Relaxed structures: In0.5Al0.5As/In0.1875Ga0.8125Sb on In0.75Al0.25As(001)

Each layer is strained to the substrate's lattice, and an alloy is one quasirandom cell.

A superlattice of the two layers (Al12As24Ga20In16Sb24), relaxed in r2SCAN:
96
Lattice="8.4584 0 0 0 8.4584 0 0 0 36.3951" pbc="T T T"
Al 4.246 4.248 0.64
Al 8.438 4.25 0.62
Al 4.248 8.438 0.624
In 8.433 8.439 0.634
As 2.11 4.232 1.913
As 2.226 0.002 2.022
As 6.344 4.325 1.996
As 6.226 8.364 2.106
In 6.308 2.148 3.524
In 2.155 2.151 3.528
In 2.152 6.312 3.526
Al 6.311 6.312 3.493
As 8.343 6.342 4.886
As 0 2.111 5.013
As 4.352 6.227 5.003
As 4.233 2.222 5.131
Al 4.264 4.263 6.502
In 8.416 4.266 6.501
In 4.267 8.418 6.501
In 8.414 8.416 6.501
As 2.221 4.345 7.886
As 6.228 4.232 8.006
As 2.111 8.351 7.997
As 6.341 0.001 8.117
In 2.152 2.15 9.377
Al 6.309 2.146 9.386
Al 2.148 6.314 9.365
Al 6.311 6.315 9.376
As -0.001 6.226 10.64
As 8.349 2.226 10.759
As 4.23 6.35 10.76
As 4.343 2.107 10.877
Al 4.259 4.264 12.132
Al 8.421 4.265 12.139
In 8.42 8.418 12.128
Al 4.263 8.422 12.173
As 2.121 4.234 13.39
As 2.203 0 13.516
As 6.327 4.351 13.517
As 6.252 8.343 13.643
In 2.147 2.16 15.006
In 6.317 2.157 15.008
In 2.145 6.303 15.013
Al 6.316 6.304 15.043
As 8.367 6.241 16.434
As 0.003 2.218 16.516
As 4.323 6.324 16.524
As 4.232 2.129 16.603
Ga 4.249 4.246 17.916
Ga 8.439 4.25 17.919
Ga 4.253 8.44 17.891
In 8.444 8.436 17.909
Sb 6.326 4.231 19.506
Sb 2.132 4.252 19.465
Sb 2.224 8.438 19.534
Sb 6.241 0 19.576
Ga 2.176 2.133 21.034
Ga 6.286 2.134 21.086
Ga 2.176 6.326 21.08
Ga 6.284 6.326 21.088
Sb 0.015 2.114 22.511
Sb 0.003 6.345 22.527
Sb 4.217 2.125 22.718
Sb 4.227 6.333 22.735
In 0.004 0.005 24.287
Ga 4.225 0.004 24.301
In 0.004 4.225 24.288
Ga 4.225 4.225 24.294
Sb 2.214 4.229 25.95
Sb 6.244 4.227 25.944
Sb 2.199 0 25.968
Sb 6.259 0.001 25.962
Ga 2.17 2.125 27.509
Ga 6.289 2.125 27.508
Ga 2.169 6.332 27.511
Ga 6.288 6.332 27.509
Sb 0 2.194 28.983
Sb 0.001 6.262 28.99
Sb 4.229 2.104 29.137
Sb 4.227 6.354 29.144
Ga 0.003 4.224 30.646
In 0.004 0.003 30.662
Ga 4.226 0.004 30.72
Ga 4.226 4.225 30.674
Sb 2.119 4.218 32.232
Sb 6.34 4.225 32.218
Sb 6.272 0.004 32.339
Sb 2.186 0.013 32.354
Ga 6.315 2.15 33.838
Ga 2.147 6.31 33.827
Ga 6.314 6.307 33.822
Ga 2.146 2.151 33.875
Sb -0.001 6.261 35.325
Sb 8.441 2.197 35.368
Sb 4.232 6.325 35.42
Sb 4.252 2.131 35.463
